Relaxed structures from a DFT study of O on N's site in BN (F-43m)

They can include metastable forms, forms that only their symmetry keeps from distorting, and reference structures, such as a clean host or a free molecule. Many lattices were held, and may come from another functional. Learned potentials proposed many of the starting structures, and made any amorphous part.

A supercell with the defect (108 B, 107 N and 1 O atoms, charge -1), relaxed in r2SCAN:
216
Lattice="0 10.8294 0 -10.8294 0 0 0 0 10.8294" pbc="T T T"
B -3.609 0.004 0
B -5.415 1.805 0.001
B -1.811 1.816 0
B -10.826 3.619 0.008
B -7.219 3.61 0
B -3.608 3.611 0.001
B -9.016 5.415 0.012
B -1.798 5.418 0.008
B -3.604 7.22 -0.001
B -0.004 7.228 0.01
B -5.399 9.021 0.003
B -7.223 10.825 0.004
B -8.689 8.679 0.345
N -9.929 0.891 0.884
N -6.312 0.906 0.9
N -2.708 0.908 0.9
N -8.123 2.702 0.899
N -4.51 2.706 0.902
N -0.903 2.707 0.902
N -9.925 4.512 0.907
N -6.309 4.504 0.902
N -2.707 4.509 0.903
N -8.077 6.278 0.871
N -4.501 6.311 0.902
N -0.907 6.316 0.905
N -10.01 8.135 0.889
N -6.264 8.12 0.904
N -2.704 8.125 0.899
N -4.502 9.933 0.901
N -0.903 9.94 0.885
N -8.082 9.958 0.931
B -8.73 7.519 1.505
B -5.406 0.004 1.81
B -1.804 0.004 1.8
B -7.219 1.804 1.804
B -3.61 1.807 1.806
B -0.001 1.804 1.802
B -9.025 3.616 1.805
B -5.414 3.609 1.804
B -1.806 3.608 1.812
B -10.812 5.43 1.843
B -7.225 5.41 1.805
B -3.605 5.413 1.806
B -5.399 7.22 1.805
B -1.796 7.218 1.806
B -7.195 9.026 1.814
B -3.604 9.025 1.804
B -0.004 9.014 1.796
B -9.015 10.82 1.797
N -8.12 0.903 2.707
N -4.506 0.908 2.708
N -0.901 0.901 2.704
N -9.928 2.702 2.705
N -6.317 2.706 2.708
N -2.711 2.702 2.708
N -8.125 4.507 2.709
N -4.511 4.51 2.709
N -0.922 4.491 2.713
N -6.314 6.316 2.708
N -2.706 6.314 2.71
N -4.501 8.122 2.713
N -0.907 8.119 2.709
N -8.077 8.153 2.746
N -9.923 9.921 2.701
N -6.281 9.942 2.724
N -2.702 9.928 2.705
N -9.994 6.241 2.783
B -3.606 0 3.609
B -9.023 1.804 3.607
B -5.415 1.806 3.609
B -1.805 1.803 3.609
B -7.226 3.614 3.607
B -3.611 3.609 3.611
B -0.005 3.608 3.614
B -9.061 5.426 3.598
B -5.417 5.416 3.608
B -1.804 5.409 3.615
B -10.812 7.181 3.594
B -7.225 7.22 3.614
B -3.605 7.218 3.611
B -9.016 9.012 3.609
B -5.405 9.028 3.615
B -1.798 9.016 3.606
B -10.824 10.823 3.603
B -7.211 10.828 3.609
N -9.927 0.901 4.51
N -6.315 0.905 4.515
N -2.707 0.901 4.512
N -8.123 2.705 4.514
N -4.514 2.707 4.514
N -0.907 2.701 4.515
N -9.932 4.489 4.535
N -6.318 4.511 4.513
N -2.713 4.507 4.517
N -8.125 6.315 4.517
N -4.511 6.316 4.514
N -0.922 6.311 4.534
N -9.925 8.117 4.512
N -6.309 8.123 4.52
N -2.707 8.121 4.516
N -8.118 9.931 4.516
N -4.505 9.928 4.518
N -0.901 9.925 4.51
B -9.022 0 5.41
B -5.414 0.001 5.415
B -7.22 1.806 5.412
B -3.611 1.805 5.413
B -0.001 1.804 5.411
B -9.03 3.608 5.416
B -5.417 3.611 5.413
B -1.807 3.609 5.415
B -7.226 5.417 5.41
B -3.611 5.414 5.415
B -0.005 5.411 5.416
B -9.025 7.219 5.409
B -5.414 7.221 5.415
B -1.806 7.213 5.416
B -10.826 9.017 5.405
B -7.219 9.024 5.414
B -3.608 9.023 5.413
B -1.804 10.827 5.409
N -8.123 0.905 6.317
N -4.513 0.903 6.317
N -0.905 0.903 6.313
N -9.929 2.705 6.319
N -6.318 2.707 6.317
N -2.71 2.706 6.318
N -8.123 4.51 6.319
N -4.514 4.511 6.318
N -0.907 4.509 6.324
N -9.928 6.319 6.323
N -6.317 6.317 6.318
N -2.711 6.316 6.322
N -8.123 8.125 6.322
N -4.51 8.123 6.318
N -0.903 8.122 6.317
N -9.928 9.929 6.314
N -6.319 9.929 6.321
N -2.709 9.928 6.313
B -7.223 0.003 7.22
B -3.612 0 7.217
B -0.004 0.004 7.206
B -9.026 1.813 7.211
B -5.416 1.806 7.218
B -1.807 1.807 7.217
B -7.22 3.612 7.218
B -3.611 3.611 7.219
B -0.001 3.613 7.22
B -9.023 5.417 7.22
B -5.415 5.415 7.218
B -1.805 5.415 7.221
B -7.219 7.221 7.221
B -3.61 7.218 7.217
B -0.001 7.222 7.22
B -9.027 9.028 7.219
B -5.415 9.023 7.219
B -1.811 9.024 7.209
N -9.931 0.918 8.106
N -6.319 0.902 8.122
N -2.711 0.906 8.118
N -8.123 2.708 8.12
N -4.513 2.707 8.121
N -0.905 2.711 8.121
N -9.927 4.514 8.124
N -6.315 4.509 8.119
N -2.707 4.512 8.123
N -8.12 6.317 8.121
N -4.506 6.316 8.117
N -0.901 6.32 8.123
N -9.93 8.14 8.133
N -6.312 8.124 8.118
N -2.708 8.124 8.116
N -8.138 9.933 8.13
N -4.512 9.929 8.12
N -0.917 9.933 8.105
B -9.033 0.029 8.995
B -1.815 0.006 9.018
B -7.223 1.804 9.021
B -3.612 1.807 9.024
B -0.004 1.818 9.02
B -9.022 3.614 9.025
B -5.414 3.609 9.023
B -1.804 3.615 9.026
B -10.824 5.421 9.031
B -7.211 5.415 9.025
B -3.606 5.415 9.024
B -9.016 7.227 9.034
B -5.406 7.215 9.021
B -1.804 7.225 9.02
B -7.223 9.02 9.028
B -3.609 9.025 9.021
B -0.029 9.032 8.996
B -5.417 10.828 9.026
O -10.033 10.038 9.815
N -8.138 0.894 9.921
N -4.512 0.904 9.925
N -0.917 0.919 9.921
N -9.928 2.71 9.925
N -6.319 2.703 9.924
N -2.709 2.711 9.926
N -8.118 4.508 9.923
N -4.505 4.506 9.925
N -0.901 4.515 9.929
N -9.923 6.324 9.932
N -6.281 6.3 9.912
N -2.702 6.319 9.925
N -8.082 8.094 9.896
N -4.502 8.123 9.92
N -0.903 8.14 9.914
N -6.315 9.926 9.927
N -2.71 9.933 9.921
B -0.029 0.028 10.822
B -9.027 1.805 10.826
B -5.405 5.409 10.826
B -7.195 7.21 10.828
B -1.806 9.03 10.824
